Relaxed structures: monolayer PtS2 on Re(10-10)

The learned potential PET-MAD placed the sheet on the contact. DFT then relaxed the sheet and the contact's outer planes.

The sheet on a slab of the contact (Pt8Re56S16), relaxed in r2SCAN+rVV10:
80
Lattice="-1.7616 9.1538 0 -8.8082 -3.0513 0 0 0 26.5937" pbc="T T F"
Re -7.047 -1.744 6.995
Re -8.808 0.436 6.995
Re -3.523 0.872 6.995
Re -5.285 3.051 6.995
Re -7.047 5.231 6.995
Re -1.762 5.667 6.995
Re -3.523 7.846 6.995
Re -4.404 -1.526 7.652
Re -6.166 0.654 7.652
Re -0.881 1.09 7.652
Re -7.927 2.833 7.652
Re -2.642 3.269 7.652
Re -9.689 5.013 7.652
Re -4.404 5.449 7.652
Re -7.927 -0.654 9.247
Re -2.643 -0.218 9.247
Re -4.404 1.962 9.247
Re -6.166 4.141 9.247
Re -0.881 4.577 9.247
Re -7.927 6.32 9.247
Re -2.643 6.756 9.247
Re -5.285 -0.436 10.019
Re 0 0 10.019
Re -7.047 1.744 10.019
Re -1.762 2.179 10.019
Re -8.808 3.923 10.019
Re -3.523 4.359 10.019
Re -5.285 6.538 10.019
Re -7.047 -1.744 11.642
Re -8.808 0.436 11.642
Re -3.523 0.872 11.642
Re -5.285 3.051 11.642
Re -7.047 5.231 11.642
Re -1.762 5.667 11.642
Re -3.523 7.846 11.642
Re -4.404 -1.526 12.43
Re -6.166 0.654 12.43
Re -0.881 1.09 12.43
Re -7.927 2.833 12.43
Re -2.642 3.269 12.43
Re -9.689 5.013 12.43
Re -4.404 5.449 12.43
Re -2.696 -0.216 13.935
Re -0.915 4.563 13.939
Re -2.666 6.78 13.936
Re -7.908 -0.604 13.986
Re -4.451 1.953 14.005
Re -6.151 4.169 13.953
Re -7.898 6.337 14.022
Re -8.869 3.883 14.71
Re -1.809 9.127 14.724
Re -5.288 -0.437 14.807
Re -7.038 1.791 14.752
Re -1.711 2.138 14.84
Re -3.445 4.411 14.814
Re -5.239 6.55 14.796
S -1.577 5.55 16.054
S -3.643 8.412 16.096
S -8.679 -0.405 16.249
S -3.669 2.452 16.206
S -8.762 5.782 16.201
S -7.107 2.467 16.94
S -5.59 5.619 16.959
S -5.239 -0.523 17.096
Pt -2.153 1.214 17.592
Pt -7.319 -1.606 17.848
Pt -9.074 1.45 17.796
Pt -3.954 4.289 17.91
Pt -7.428 4.526 18.05
Pt -5.556 1.377 18.445
Pt -5.441 7.405 18.545
S -2.026 3.271 18.78
Pt -2.523 7.387 18.815
S -0.369 0.447 18.877
S -9.245 3.443 19.186
S -7.568 0.309 19.251
S -7.638 6.458 19.349
S -3.598 0.427 19.481
S -5.637 3.444 19.462
S -3.963 5.932 19.618

The sheet on a slab of the contact (Pt8Re70S16), relaxed in r2SCAN+rVV10:
94
Lattice="-1.7616 9.1538 0 -8.8082 -3.0513 0 0 0 28.9902" pbc="T T F"
Re -7.927 -0.654 7.011
Re -2.643 -0.218 7.011
Re -4.404 1.962 7.011
Re -6.166 4.141 7.011
Re -0.881 4.577 7.011
Re -7.927 6.32 7.011
Re -2.643 6.756 7.011
Re -5.285 -0.436 7.666
Re 0 0 7.666
Re -7.047 1.744 7.666
Re -1.762 2.179 7.666
Re -8.808 3.923 7.666
Re -3.523 4.359 7.666
Re -5.285 6.538 7.666
Re -7.047 -1.744 9.263
Re -8.808 0.436 9.263
Re -3.523 0.872 9.263
Re -5.285 3.051 9.263
Re -7.047 5.231 9.263
Re -1.762 5.667 9.263
Re -3.523 7.846 9.263
Re -4.404 -1.526 10.026
Re -6.166 0.654 10.026
Re -0.881 1.09 10.026
Re -7.927 2.833 10.026
Re -2.642 3.269 10.026
Re -9.689 5.013 10.026
Re -4.404 5.449 10.026
Re -7.927 -0.654 11.644
Re -2.643 -0.218 11.644
Re -4.404 1.962 11.644
Re -6.166 4.141 11.644
Re -0.881 4.577 11.644
Re -7.927 6.32 11.644
Re -2.643 6.756 11.644
Re -5.285 -0.436 12.426
Re 0 0 12.426
Re -7.047 1.744 12.426
Re -1.762 2.179 12.426
Re -8.808 3.923 12.426
Re -3.523 4.359 12.426
Re -5.285 6.538 12.426
Re -7.047 -1.744 14.026
Re -8.808 0.436 14.026
Re -3.523 0.872 14.026
Re -5.285 3.051 14.026
Re -7.047 5.231 14.026
Re -1.762 5.667 14.026
Re -3.523 7.846 14.026
Re -4.404 -1.526 14.818
Re -6.166 0.654 14.818
Re -0.881 1.09 14.818
Re -7.927 2.833 14.818
Re -2.642 3.269 14.818
Re -9.689 5.013 14.818
Re -4.404 5.449 14.818
Re -2.666 -0.196 16.321
Re -4.453 1.962 16.327
Re -7.912 6.346 16.343
Re -2.674 6.739 16.327
Re -7.9 -0.638 16.407
Re -9.669 1.577 16.381
Re -6.206 4.132 16.393
Re -1.806 2.152 17.113
Re -8.793 3.979 17.132
Re -1.824 9.109 17.098
Re -5.241 -0.425 17.178
Re -7.051 1.743 17.186
Re -3.474 4.312 17.223
Re -5.207 6.595 17.204
S -3.336 7.721 18.448
S -3.639 1.431 18.493
S -8.757 -1.209 18.589
S -5.425 4.626 18.594
S -1.638 4.807 18.645
S -5.592 -1.373 19.338
S -8.879 4.627 19.333
S -7.01 1.634 19.474
Pt -3.912 3.388 19.985
Pt -9.083 0.554 20.241
Pt -2.031 6.663 20.192
Pt -5.71 6.463 20.287
Pt -7.425 -2.467 20.441
Pt -7.326 3.534 20.82
Pt -5.442 0.416 20.925
Pt -2.523 0.393 21.196
S -3.796 5.441 21.178
S -2.134 2.608 21.272
S -9.343 2.457 21.648
S -2.199 8.66 21.578
S -7.631 -0.531 21.739
S -7.382 5.597 21.837
S -5.367 2.594 21.852
S -3.967 -1.055 22
